Relaxed point defects in InGa3N4 (Pmc21)

Each is one defect in a periodic cell, named by the atoms that it adds and removes. Nearby atoms may have rearranged, and its site needn't be the most stable one. Unless it was free, the lattice is the bulk crystal's, which may come from another functional.

N in place of one In atom (Ga36In11N49, charge +2), loosely relaxed in r2SCAN:
96
Lattice="0 0 -10.6359 9.7755 0 -5.318 0 -11.3755 0" pbc="T T T"
N 8.116 -6.644 -14.009
N 6.499 -3.959 -14.005
N 8.129 -0.894 -14.019
N 6.5 -9.414 -13.812
Ga 8.044 -10.487 -13.381
Ga 4.853 -10.381 -13.265
Ga 6.503 -7.526 -13.289
Ga 8.122 -4.781 -13.313
In 6.467 -1.957 -13.252
N 8.153 -10.549 -11.46
N 4.782 -10.534 -11.333
N 3.244 -7.391 -11.348
N 6.507 -7.421 -11.33
N 1.647 -4.697 -11.337
N 4.893 -4.707 -11.333
N 8.142 -4.702 -11.337
N 1.19 -10.506 -11.163
N 3.252 -1.926 -11.165
N 6.509 -1.922 -11.104
Ga 1.58 -6.568 -10.7
Ga 8.125 -6.545 -10.652
Ga 3.264 -3.845 -10.656
In 6.496 -9.453 -10.62
In 3.124 -9.384 -10.633
Ga 4.877 -6.553 -10.65
Ga 6.515 -3.835 -10.633
Ga 1.604 -1.124 -10.583
Ga 4.863 -0.951 -10.603
Ga 8.15 -0.945 -10.623
N 0.004 -10.221 -10.5
N 0.001 -9.912 -9.218
N 4.895 -6.662 -8.672
N 1.663 -6.645 -8.692
N 8.15 -6.638 -8.692
N 0.001 -3.977 -8.682
N 3.279 -3.959 -8.689
N 6.521 -3.947 -8.675
N 1.647 -0.896 -8.702
N 4.884 -0.774 -8.69
N 8.164 -0.731 -8.679
N 3.279 -9.417 -8.497
N 6.584 -9.424 -8.422
Ga 1.735 -10.489 -8.062
Ga 8.261 -10.334 -7.959
Ga 3.278 -7.526 -7.973
Ga 6.54 -7.506 -7.989
Ga 0.003 -7.209 -7.986
Ga 1.659 -4.781 -7.997
Ga 4.902 -4.82 -7.994
Ga 8.148 -4.81 -7.992
In 6.53 -1.911 -8.005
Ga 4.929 -10.38 -7.948
In 0 -1.972 -7.921
In 3.308 -1.958 -7.933
N 1.627 -10.552 -6.139
N 0.002 -7.391 -6.079
N 4.999 -10.533 -6.018
N 3.271 -7.42 -6.014
N 6.535 -7.388 -6.03
N 1.637 -4.702 -6.021
N 4.887 -4.705 -6.016
N 8.133 -4.695 -6.018
N 8.585 -10.498 -5.85
N 0.002 -1.941 -5.781
N 3.272 -1.923 -5.785
N 6.53 -1.925 -5.845
In 0.003 -9.416 -5.365
Ga 8.198 -6.566 -5.38
In 3.284 -9.453 -5.304
In 6.656 -9.382 -5.314
Ga 4.903 -6.552 -5.332
Ga 1.656 -6.544 -5.334
Ga 0.002 -3.851 -5.319
Ga 3.264 -3.836 -5.315
Ga 6.517 -3.844 -5.335
Ga 8.179 -1.117 -5.266
Ga 1.631 -0.946 -5.303
Ga 4.918 -0.949 -5.29
N 4.884 -6.662 -3.354
N 1.63 -6.639 -3.375
N 0.001 -3.963 -3.365
N 3.257 -3.948 -3.357
N 4.891 -0.773 -3.375
N 1.611 -0.731 -3.359
N 0.003 -9.343 -3.232
N 3.195 -9.426 -3.103
Ga 3.242 -7.508 -2.671
Ga 1.632 -4.811 -2.675
Ga 4.877 -4.821 -2.675
In 0 -1.942 -2.694
In 3.248 -1.911 -2.689
Ga 1.52 -10.334 -2.642
Ga 0.003 -7.479 -2.606
N 0 -7.386 -0.708
N 0.002 -2.003 -0.536
Ga 0.003 -3.895 -0.018

N in place of one In atom (Ga36In11N49, charge -2), loosely relaxed in r2SCAN:
96
Lattice="0 0 -10.6359 9.7755 0 -5.318 0 -11.3755 0" pbc="T T T"
N 9.229 -8.909 -15.58
N 9.692 -9.171 -14.181
N 8.175 -0.759 -14.072
N 6.508 -3.96 -13.965
N 8.112 -6.592 -13.922
N 6.508 -9.391 -13.823
Ga 8.176 -10.316 -13.404
In 6.526 -1.893 -13.35
Ga 6.517 -7.526 -13.281
Ga 9.756 -7.445 -13.29
Ga 4.886 -4.818 -13.279
Ga 8.135 -4.782 -13.259
N 8.19 -10.562 -11.482
N 1.656 -10.681 -11.422
N 4.894 -10.586 -11.401
N 3.276 -7.44 -11.309
N 6.536 -7.408 -11.31
N 1.625 -4.808 -11.296
N 4.902 -4.742 -11.299
N 8.153 -4.716 -11.279
N 3.285 -2.018 -11.151
N 6.524 -1.968 -11.198
In 3.165 -9.511 -10.676
In 6.525 -9.473 -10.684
Ga 1.63 -0.991 -10.68
Ga 4.9 -0.987 -10.651
Ga 8.172 -0.994 -10.745
Ga 1.64 -6.651 -10.57
Ga 4.897 -6.584 -10.623
Ga 8.161 -6.564 -10.596
Ga 0.005 -3.908 -10.631
Ga 3.26 -3.884 -10.63
Ga 6.521 -3.83 -10.607
N 8.191 -0.821 -8.869
N 1.653 -0.783 -8.761
N 0.004 -3.968 -8.655
N 3.272 -3.948 -8.656
N 4.929 -0.767 -8.73
N 8.191 -6.676 -8.596
N 1.653 -6.626 -8.605
N 4.901 -6.638 -8.644
N 6.534 -3.926 -8.64
N 3.302 -9.387 -8.516
N 6.548 -9.386 -8.548
Ga 1.599 -10.314 -8.178
Ga 4.943 -10.36 -7.95
Ga 8.179 -10.434 -8.034
Ga 3.275 -7.528 -7.96
Ga 6.53 -7.533 -7.967
Ga 1.652 -4.794 -7.956
Ga 4.909 -4.799 -7.963
Ga 8.155 -4.82 -7.958
In 0.029 -1.904 -8.036
In 3.293 -1.884 -8.001
In 6.586 -1.823 -7.917
N 7.801 -10.965 -6.345
N 1.601 -10.55 -6.204
N 4.933 -10.532 -6.035
N 0.001 -7.402 -6.009
N 3.244 -7.419 -5.989
N 6.514 -7.418 -6.007
N 4.873 -4.76 -5.984
N 8.151 -4.773 -5.981
N 1.635 -4.724 -5.974
N 0.031 -1.98 -5.895
N 6.499 -2.066 -5.779
N 3.281 -1.954 -5.847
N 9.744 -7.617 -5.707
In 3.269 -9.484 -5.352
Ga 1.639 -0.956 -5.394
In 0.021 -9.452 -5.333
In 6.838 -9.464 -5.345
Ga 1.624 -6.571 -5.288
Ga 4.886 -6.606 -5.311
Ga 6.506 -3.907 -5.304
Ga 0.012 -3.838 -5.305
Ga 3.27 -3.839 -5.308
Ga 8.188 -1.05 -5.346
Ga 4.933 -0.949 -5.339
Ga 8.129 -6.61 -5.249
N 1.637 -0.783 -3.48
N 4.885 -0.777 -3.418
N 1.6 -6.687 -3.281
N 4.881 -6.655 -3.325
N 0.011 -3.964 -3.341
N 3.254 -3.963 -3.336
N 0.012 -9.44 -3.2
N 3.246 -9.407 -3.194
Ga 4.887 -10.37 -2.686
In 0.016 -1.896 -2.689
In 3.25 -1.893 -2.669
Ga 1.622 -10.412 -2.612
Ga 3.257 -7.546 -2.641
Ga 1.627 -4.836 -2.644
Ga 0.004 -7.652 -2.505
N 0.031 -2.051 -0.534

N in place of one In atom (Ga36In11N49, charge -4), loosely relaxed in r2SCAN:
96
Lattice="0 0 -10.6359 9.7755 0 -5.318 0 -11.3755 0" pbc="T T T"
Ga 9.771 -3.906 -15.941
N 8.115 -6.665 -14.093
N 6.522 -3.974 -13.972
N 8.132 -0.836 -14.033
N 6.504 -9.428 -13.828
N 9.768 -9.45 -13.379
Ga 8.143 -10.412 -13.316
Ga 6.547 -7.554 -13.327
Ga 8.168 -4.88 -13.316
Ga 4.894 -4.828 -13.281
In 6.504 -1.926 -13.28
In 9.77 -1.942 -13.308
Ga 4.864 -10.362 -13.24
N 1.619 -10.736 -11.482
N 8.054 -10.64 -11.381
N 6.572 -7.424 -11.363
N 4.785 -10.518 -11.322
N 3.413 -7.4 -11.34
N 1.658 -4.704 -11.317
N 4.91 -4.725 -11.303
N 8.135 -4.695 -11.338
N 9.765 -1.978 -11.158
N 3.278 -1.987 -11.107
N 6.484 -1.955 -11.13
In 9.764 -9.403 -10.95
In 2.924 -9.4 -10.652
Ga 8.183 -6.56 -10.665
In 6.479 -9.464 -10.627
N 0.555 -7.783 -10.59
Ga 4.98 -6.582 -10.64
Ga 1.872 -6.495 -10.561
Ga 9.769 -3.85 -10.629
Ga 3.288 -3.839 -10.61
Ga 6.519 -3.831 -10.628
Ga 1.594 -0.984 -10.644
Ga 8.135 -0.989 -10.62
Ga 4.86 -0.926 -10.616
Ga 0.086 -7.686 -8.701
N 4.908 -6.65 -8.661
N 8.086 -6.635 -8.698
N 0.018 -4 -8.655
N 9.772 -3.975 -8.661
N 6.51 -3.938 -8.66
N 1.632 -0.827 -8.717
N 4.894 -0.773 -8.693
N 8.155 -0.819 -8.719
N 1.789 -6.589 -8.58
N 3.272 -3.942 -8.642
N 3.259 -9.409 -8.482
N 6.536 -9.415 -8.483
Ga 9.707 -7.624 -8.066
Ga 1.623 -10.409 -7.982
Ga 4.897 -10.361 -7.955
Ga 6.515 -7.54 -7.979
Ga 4.893 -4.821 -7.974
Ga 8.139 -4.835 -7.99
In 3.269 -1.905 -7.957
Ga 8.238 -10.372 -7.947
Ga 3.296 -7.541 -7.92
Ga 1.651 -4.826 -7.915
In 6.528 -1.889 -7.939
In 9.766 -1.928 -7.944
N 9.247 -7.669 -6.245
N 8.177 -10.687 -6.106
N 1.699 -10.646 -6.053
N 4.937 -10.546 -6.031
N 3.221 -7.43 -5.962
N 6.35 -7.423 -6.037
N 0.005 -7.312 -5.956
N 1.647 -4.688 -5.951
N 4.866 -4.726 -5.99
N 8.106 -4.693 -6.015
N 3.281 -1.961 -5.808
N 6.485 -1.981 -5.794
N 9.768 -2.043 -5.799
In 6.72 -9.451 -5.371
Ga 7.98 -6.566 -5.433
In 3.273 -9.477 -5.288
Ga 1.588 -6.569 -5.299
Ga 4.819 -6.571 -5.3
Ga 3.268 -3.828 -5.283
Ga 6.49 -3.844 -5.301
Ga 1.624 -1.002 -5.308
Ga 8.162 -0.975 -5.325
Ga 4.896 -0.94 -5.292
N 0.008 -9.458 -3.396
N 1.613 -0.842 -3.417
N 4.876 -0.777 -3.366
N 1.632 -6.67 -3.289
N 4.89 -6.653 -3.333
N 3.268 -3.954 -3.32
N 3.241 -9.413 -3.155
Ga 1.551 -10.398 -2.663
Ga 1.628 -4.841 -2.65
Ga 3.267 -7.54 -2.64
In 3.242 -1.894 -2.613

N in place of one In atom (Ga36In11N49, charge +3, atomic moments summing to 0.7 μB), loosely relaxed in r2SCAN:
96
Lattice="0 0 -10.6359 9.7755 0 -5.318 0 -11.3755 0" pbc="T T T"
N 8.121 -6.653 -13.998
N 6.502 -3.964 -14.007
N 8.131 -0.885 -14.026
N 6.497 -9.416 -13.807
Ga 8.044 -10.484 -13.379
Ga 4.854 -10.39 -13.266
Ga 6.495 -7.534 -13.279
Ga 8.122 -4.774 -13.304
In 6.471 -1.956 -13.257
N 8.154 -10.554 -11.458
N 4.793 -10.549 -11.338
N 3.253 -7.41 -11.342
N 6.509 -7.428 -11.325
N 1.632 -4.709 -11.336
N 4.89 -4.713 -11.331
N 8.142 -4.707 -11.335
N 1.193 -10.487 -11.168
N 3.247 -1.933 -11.17
N 6.51 -1.928 -11.11
Ga 8.12 -6.544 -10.657
Ga 3.27 -3.841 -10.653
In 6.5 -9.463 -10.619
In 3.155 -9.409 -10.622
Ga 4.889 -6.555 -10.643
Ga 1.676 -6.536 -10.649
Ga 6.514 -3.836 -10.634
Ga 1.604 -1.122 -10.585
Ga 4.866 -0.963 -10.606
Ga 8.15 -0.951 -10.626
N 0.005 -10.195 -10.507
N 0.003 -9.879 -9.223
N 1.661 -6.652 -8.679
N 4.895 -6.663 -8.667
N 8.143 -6.636 -8.689
N 0 -3.976 -8.68
N 3.275 -3.964 -8.691
N 6.519 -3.95 -8.675
N 1.644 -0.888 -8.708
N 4.883 -0.779 -8.695
N 8.164 -0.734 -8.683
N 3.282 -9.417 -8.491
N 6.581 -9.427 -8.42
Ga 1.736 -10.486 -8.06
Ga 8.249 -10.346 -7.959
Ga 3.287 -7.534 -7.962
Ga 6.531 -7.516 -7.99
Ga 0.004 -7.214 -7.957
Ga 1.656 -4.772 -7.988
Ga 4.901 -4.819 -7.992
Ga 8.145 -4.801 -8.002
In 6.527 -1.912 -8.01
Ga 4.927 -10.389 -7.95
In -0.001 -1.963 -7.922
In 3.305 -1.956 -7.938
N 1.626 -10.555 -6.138
N 0.003 -7.396 -6.059
N 4.988 -10.546 -6.022
N 3.272 -7.427 -6.007
N 6.528 -7.408 -6.026
N 1.637 -4.706 -6.019
N 4.89 -4.712 -6.014
N 8.146 -4.708 -6.019
N 8.583 -10.477 -5.853
N 6.534 -1.932 -5.85
N 0.002 -1.944 -5.783
N 3.27 -1.929 -5.791
In 0.002 -9.432 -5.365
In 3.28 -9.463 -5.301
In 6.627 -9.406 -5.304
Ga 4.893 -6.554 -5.325
Ga 1.661 -6.543 -5.338
Ga 8.108 -6.535 -5.334
Ga 0.002 -3.851 -5.32
Ga 3.266 -3.837 -5.316
Ga 6.51 -3.841 -5.333
Ga 8.178 -1.115 -5.268
Ga 1.63 -0.952 -5.307
Ga 4.915 -0.962 -5.295
N 1.636 -6.637 -3.371
N 0.002 -3.968 -3.365
N 3.259 -3.951 -3.358
N 4.893 -0.778 -3.382
N 1.612 -0.735 -3.363
N 4.884 -6.664 -3.349
N 0.002 -9.349 -3.215
N 3.196 -9.429 -3.1
Ga 0.001 -7.482 -2.717
Ga 3.25 -7.518 -2.671
Ga 1.636 -4.802 -2.683
Ga 4.877 -4.82 -2.673
In 0 -1.944 -2.702
In 3.251 -1.913 -2.693
Ga 1.53 -10.347 -2.641
N 0.004 -7.205 -0.772
N 0.001 -1.994 -0.543
Ga 0.001 -3.874 -0.008

N in place of one In atom (Ga36In11N49, charge +1, atomic moments summing to 0.8 μB), loosely relaxed in r2SCAN:
96
Lattice="0 0 -10.6359 9.7755 0 -5.318 0 -11.3755 0" pbc="T T T"
N 8.123 -6.675 -14.033
N 6.515 -3.972 -14.003
N 8.141 -0.882 -13.999
N 6.507 -9.426 -13.801
Ga 8.102 -10.464 -13.37
Ga 4.863 -10.385 -13.259
Ga 6.507 -7.533 -13.302
Ga 8.147 -4.834 -13.327
In 6.488 -1.96 -13.255
N 8.153 -10.555 -11.438
N 3.25 -7.388 -11.366
N 4.78 -10.536 -11.326
N 6.506 -7.424 -11.342
N 1.649 -4.691 -11.349
N 4.892 -4.7 -11.338
N 8.149 -4.717 -11.348
N 1.205 -10.461 -11.103
N 3.234 -1.912 -11.148
N 6.511 -1.926 -11.099
Ga 1.594 -6.559 -10.708
Ga 4.88 -6.551 -10.664
Ga 8.156 -6.576 -10.704
Ga 3.258 -3.833 -10.652
In 6.498 -9.457 -10.624
In 3.121 -9.378 -10.622
Ga 6.523 -3.842 -10.641
Ga 1.581 -1.054 -10.572
Ga 4.859 -0.955 -10.599
Ga 8.148 -0.942 -10.604
N 0.002 -10.014 -10.484
N 0.002 -9.684 -9.07
N 1.657 -6.675 -8.715
N 4.894 -6.663 -8.685
N 8.154 -6.648 -8.724
N 0.002 -3.988 -8.69
N 3.265 -3.971 -8.686
N 6.522 -3.95 -8.681
N 1.636 -0.882 -8.68
N 4.884 -0.785 -8.682
N 8.162 -0.723 -8.653
N 3.272 -9.428 -8.483
N 6.576 -9.429 -8.426
Ga 0.003 -7.526 -8.186
Ga 1.676 -10.464 -8.051
Ga 3.274 -7.534 -7.985
Ga 6.538 -7.512 -8.006
Ga 1.636 -4.833 -8.009
Ga 4.897 -4.821 -8.001
Ga 8.149 -4.821 -8.007
In 6.529 -1.915 -7.989
Ga 4.919 -10.385 -7.944
Ga 8.255 -10.323 -7.904
In 0 -1.983 -7.917
In 3.29 -1.96 -7.936
N 0.002 -7.456 -6.173
N 1.628 -10.557 -6.118
N 5.002 -10.537 -6.012
N 3.272 -7.425 -6.024
N 6.527 -7.386 -6.047
N 1.631 -4.717 -6.03
N 4.888 -4.701 -6.02
N 8.134 -4.689 -6.031
N 8.571 -10.46 -5.785
N 0.002 -1.942 -5.767
N 3.271 -1.927 -5.78
N 6.547 -1.912 -5.828
Ga 1.624 -6.576 -5.385
Ga 8.184 -6.558 -5.39
In 3.284 -9.459 -5.305
In 0.003 -9.43 -5.336
In 6.657 -9.377 -5.304
Ga 4.897 -6.551 -5.344
Ga 0.002 -3.857 -5.324
Ga 3.257 -3.843 -5.321
Ga 6.523 -3.834 -5.333
Ga 8.201 -1.053 -5.254
Ga 4.922 -0.954 -5.281
Ga 1.633 -0.944 -5.286
N 4.883 -6.664 -3.365
N 1.622 -6.649 -3.405
N 0.002 -3.963 -3.369
N 3.258 -3.952 -3.362
N 4.893 -0.784 -3.363
N 1.614 -0.723 -3.335
N 0.002 -9.349 -3.203
N 3.202 -9.432 -3.106
Ga 3.24 -7.514 -2.688
Ga 1.632 -4.822 -2.688
Ga 4.883 -4.822 -2.682
In 0.001 -1.942 -2.681
In 3.247 -1.915 -2.672
Ga 1.524 -10.324 -2.586
Ga 0 -7.48 -2.616
N 0.001 -7.355 -0.724
N 0.002 -1.989 -0.527
Ga 0.004 -3.88 -0.024

N in place of one In atom (Ga36In11N49, charge -1, atomic moments summing to 0.7 μB), loosely relaxed in r2SCAN:
96
Lattice="0 0 -10.6359 9.7755 0 -5.318 0 -11.3755 0" pbc="T T T"
N 9.234 -8.766 -15.504
N 9.737 -9.172 -14.188
N 8.158 -0.782 -14.077
N 6.508 -3.954 -13.982
N 8.122 -6.597 -13.931
N 6.512 -9.395 -13.836
Ga 8.162 -10.349 -13.423
Ga 6.519 -7.531 -13.281
Ga 4.884 -4.818 -13.29
Ga 8.134 -4.777 -13.269
In 6.514 -1.897 -13.334
N 8.192 -10.569 -11.493
N 1.618 -10.633 -11.396
N 4.9 -10.59 -11.402
N 3.289 -7.44 -11.313
N 6.541 -7.422 -11.31
N 1.622 -4.808 -11.298
N 4.899 -4.742 -11.309
N 8.155 -4.724 -11.29
N 3.261 -2.005 -11.157
N 6.52 -1.971 -11.183
In 3.18 -9.509 -10.687
In 6.534 -9.486 -10.674
Ga 1.605 -0.965 -10.683
Ga 4.883 -0.993 -10.662
Ga 8.162 -0.987 -10.716
Ga 1.688 -6.631 -10.559
Ga 4.908 -6.583 -10.628
Ga 8.162 -6.57 -10.612
Ga 0.012 -3.893 -10.629
Ga 3.26 -3.873 -10.639
Ga 6.521 -3.842 -10.628
N 1.631 -0.775 -8.759
N 8.16 -0.814 -8.822
N 0.007 -3.967 -8.655
N 6.533 -3.964 -8.66
N 3.274 -3.947 -8.664
N 4.908 -0.781 -8.742
N 4.904 -6.651 -8.646
N 8.189 -6.687 -8.603
N 1.67 -6.618 -8.601
N 3.301 -9.385 -8.523
N 6.544 -9.406 -8.526
Ga 1.648 -10.335 -8.151
Ga 4.925 -10.378 -7.979
Ga 8.167 -10.438 -7.982
Ga 3.285 -7.529 -7.952
Ga 6.529 -7.543 -7.967
Ga 0.007 -7.411 -7.96
Ga 1.656 -4.783 -7.954
Ga 4.901 -4.813 -7.972
Ga 8.163 -4.828 -7.973
In 0.01 -1.905 -8.024
In 3.272 -1.89 -8.006
In 6.546 -1.895 -7.981
Ga 9.773 -7.657 -7.885
N 8.082 -10.775 -6.186
N 1.608 -10.557 -6.199
N 4.922 -10.567 -6.063
N 0.006 -7.417 -6.014
N 3.253 -7.427 -5.984
N 6.516 -7.43 -6.002
N 4.88 -4.751 -5.991
N 8.162 -4.773 -5.991
N 1.635 -4.73 -5.974
N 0.015 -1.977 -5.878
N 3.266 -1.961 -5.851
N 6.506 -2.03 -5.833
In 6.714 -9.496 -5.362
Ga 1.628 -0.965 -5.381
Ga 8.174 -1.024 -5.365
In 0.018 -9.468 -5.334
In 3.269 -9.492 -5.346
Ga 1.63 -6.576 -5.291
Ga 4.888 -6.595 -5.309
Ga 8.099 -6.578 -5.257
Ga 6.513 -3.882 -5.32
Ga 0.01 -3.841 -5.307
Ga 3.265 -3.843 -5.31
Ga 4.913 -0.978 -5.344
N 1.625 -0.781 -3.469
N 4.878 -0.785 -3.427
N 1.598 -6.697 -3.276
N 4.886 -6.658 -3.327
N 0.009 -3.968 -3.344
N 3.25 -3.968 -3.34
N 0.004 -9.449 -3.207
N 3.247 -9.415 -3.193
Ga 4.886 -10.379 -2.684
In 0.006 -1.903 -2.686
In 3.24 -1.899 -2.673
Ga 1.613 -10.412 -2.6
Ga 3.265 -7.551 -2.644
Ga 1.625 -4.838 -2.646
N 0.019 -2.041 -0.535
N 0.009 -7.652 -0.34

N in place of one In atom (Ga36In11N49, charge -3, atomic moments summing to 0.7 μB), loosely relaxed in r2SCAN:
96
Lattice="0 0 -10.6359 9.7755 0 -5.318 0 -11.3755 0" pbc="T T T"
N 8.083 -6.644 -14.046
N 6.506 -3.966 -13.976
N 8.134 -0.824 -14.043
N 6.505 -9.425 -13.822
Ga 4.87 -10.374 -13.262
Ga 8.155 -10.404 -13.323
Ga 6.521 -7.554 -13.308
Ga 4.883 -4.826 -13.285
Ga 8.145 -4.845 -13.304
In 6.504 -1.918 -13.289
In 9.773 -1.932 -13.317
N 1.596 -10.669 -11.446
N 8.068 -10.644 -11.385
N 4.825 -10.553 -11.345
N 3.405 -7.437 -11.342
N 6.565 -7.431 -11.349
N 1.653 -4.761 -11.307
N 4.903 -4.732 -11.306
N 8.134 -4.697 -11.329
N 9.773 -1.978 -11.163
N 3.264 -1.985 -11.119
N 6.491 -1.966 -11.138
In 9.769 -9.419 -10.94
In 3.045 -9.467 -10.652
Ga 8.184 -6.563 -10.686
Ga 1.588 -0.956 -10.652
In 6.491 -9.476 -10.63
Ga 4.974 -6.583 -10.643
Ga -0.001 -3.916 -10.62
Ga 3.277 -3.841 -10.617
Ga 6.515 -3.836 -10.627
Ga 9.77 -3.846 -10.628
Ga 4.867 -0.955 -10.622
Ga 8.14 -0.999 -10.629
N 0.442 -7.696 -10.519
Ga 1.913 -6.54 -10.531
N 8.111 -6.65 -8.703
N 4.909 -6.65 -8.665
N 0.009 -3.997 -8.653
N 9.774 -3.978 -8.658
N 3.277 -3.938 -8.65
N 6.515 -3.946 -8.659
N 1.636 -0.82 -8.724
N 4.901 -0.776 -8.703
N 8.161 -0.824 -8.729
N 1.785 -6.582 -8.577
N 3.271 -9.411 -8.486
N 6.536 -9.415 -8.489
Ga 0.051 -7.605 -8.447
N 0.002 -9.451 -8.097
Ga 9.727 -7.615 -8.081
Ga 1.625 -10.402 -7.997
Ga 4.906 -10.369 -7.954
Ga 8.222 -10.391 -7.962
Ga 6.513 -7.544 -7.987
Ga 4.893 -4.82 -7.975
Ga 8.14 -4.837 -7.995
In 3.273 -1.899 -7.964
Ga 3.303 -7.548 -7.925
Ga 1.655 -4.804 -7.925
In 6.532 -1.893 -7.946
In 9.774 -1.929 -7.948
N 9.314 -7.541 -6.194
N 8.174 -10.662 -6.119
N 1.698 -10.644 -6.06
N 0.001 -7.319 -6.082
N 4.93 -10.561 -6.037
N 3.215 -7.435 -5.971
N 6.353 -7.443 -6.035
N 1.642 -4.688 -5.961
N 4.868 -4.731 -5.991
N 8.11 -4.725 -6.012
N 3.282 -1.966 -5.812
N 6.505 -1.983 -5.803
In 6.69 -9.481 -5.355
Ga 7.917 -6.558 -5.359
In 3.276 -9.484 -5.297
Ga 1.58 -6.567 -5.337
Ga 4.81 -6.576 -5.307
Ga 3.264 -3.833 -5.288
Ga 6.493 -3.842 -5.307
Ga 1.63 -1.001 -5.308
Ga 4.905 -0.957 -5.304
Ga 8.182 -0.957 -5.334
N 0 -9.441 -3.374
N 1.612 -0.826 -3.411
N 4.873 -0.784 -3.381
N 1.622 -6.678 -3.32
N 4.878 -6.655 -3.337
N 3.256 -3.959 -3.323
N 3.244 -9.416 -3.159
Ga 3.262 -7.546 -2.653
Ga 1.626 -4.85 -2.655
Ga 1.559 -10.393 -2.649
In 3.239 -1.898 -2.624
N 0 -2.045 -0.487

Ga in place of one N atom (Ga37In12N47, charge +2), loosely relaxed in r2SCAN:
96
Lattice="0 0 -10.6359 9.7755 0 -5.318 0 -11.3755 0" pbc="T T T"
In 9.76 -9.369 -15.942
N 8.1 -6.653 -13.992
N 9.734 -4.087 -13.988
N 6.508 -3.929 -13.984
N 8.46 -0.799 -14.038
N 6.523 -9.433 -13.799
N 9.708 -9.282 -13.764
Ga 4.894 -10.382 -13.284
Ga 8.153 -10.355 -13.263
Ga 6.51 -7.543 -13.294
Ga 9.741 -7.426 -13.274
Ga 8.092 -4.851 -13.298
Ga 4.903 -4.839 -13.3
In 6.671 -1.903 -13.289
Ga 1.785 -0.943 -11.565
N 1.628 -10.438 -11.47
N 4.865 -10.578 -11.369
N 8.127 -10.594 -11.364
N 3.258 -7.395 -11.345
N 6.509 -7.415 -11.334
N 9.765 -7.374 -11.317
N 1.631 -4.7 -11.308
N 4.892 -4.713 -11.331
N 8.135 -4.713 -11.316
N 3.323 -1.989 -11.29
N 6.513 -1.946 -11.136
N 9.752 -1.984 -10.852
In 9.741 -9.419 -10.673
Ga 1.632 -6.547 -10.651
Ga 4.886 -6.548 -10.651
In 3.268 -9.416 -10.627
In 6.497 -9.444 -10.633
Ga 8.119 -6.556 -10.63
Ga 0.016 -3.839 -10.607
Ga 3.265 -3.845 -10.646
Ga 6.508 -3.842 -10.635
Ga 4.858 -0.981 -10.644
Ga 8.09 -0.956 -10.571
Ga 9.762 -3.947 -10.538
Ga 0.662 -0.585 -9.358
N 1.627 -6.67 -8.678
N 4.886 -6.65 -8.677
N 8.116 -6.653 -8.66
N 3.265 -3.972 -8.688
N 6.511 -3.949 -8.673
N 4.68 -0.828 -8.711
N 8.044 -0.778 -8.652
N 9.766 -4.024 -8.6
N 3.25 -9.378 -8.473
N 6.481 -9.428 -8.484
N 9.731 -9.39 -8.529
In 9.664 -1.977 -8.103
Ga 4.854 -10.407 -7.981
Ga 8.118 -10.363 -7.955
Ga 1.589 -10.187 -7.953
Ga 3.266 -7.484 -7.98
Ga 6.493 -7.535 -7.981
Ga 9.753 -7.502 -7.995
Ga 1.652 -4.856 -8.009
Ga 4.886 -4.813 -8
Ga 8.105 -4.832 -7.952
In 2.989 -1.934 -7.958
In 6.37 -1.924 -7.993
In 0.163 -2.275 -7.608
N 1.61 -10.61 -6.055
N 4.894 -10.578 -6.073
N 8.153 -10.546 -6.032
N 3.255 -7.391 -6.022
N 6.515 -7.398 -6.021
N 9.766 -7.371 -6.029
N 1.616 -4.713 -6.016
N 4.897 -4.712 -6.02
N 8.15 -4.68 -5.989
N 6.528 -1.958 -5.835
N 3.271 -1.954 -5.727
In 3.271 -9.433 -5.367
Ga 8.098 -0.96 -5.38
In 6.501 -9.424 -5.315
Ga 1.632 -6.556 -5.315
Ga 4.893 -6.549 -5.329
Ga 8.134 -6.534 -5.326
Ga 3.262 -3.883 -5.344
Ga 6.512 -3.843 -5.313
Ga 4.92 -0.958 -5.329
Ga 1.653 -0.981 -5.206
N 4.899 -6.663 -3.355
N 3.258 -4.047 -3.385
N 5.045 -0.77 -3.411
N 1.625 -6.665 -3.344
N 3.289 -9.396 -3.224
N 1.669 -0.81 -3.168
In 3.469 -2.032 -2.858
Ga 1.623 -10.235 -2.744
Ga 3.27 -7.516 -2.672
Ga 1.641 -4.843 -2.631
N 0.092 -1.869 -0.431
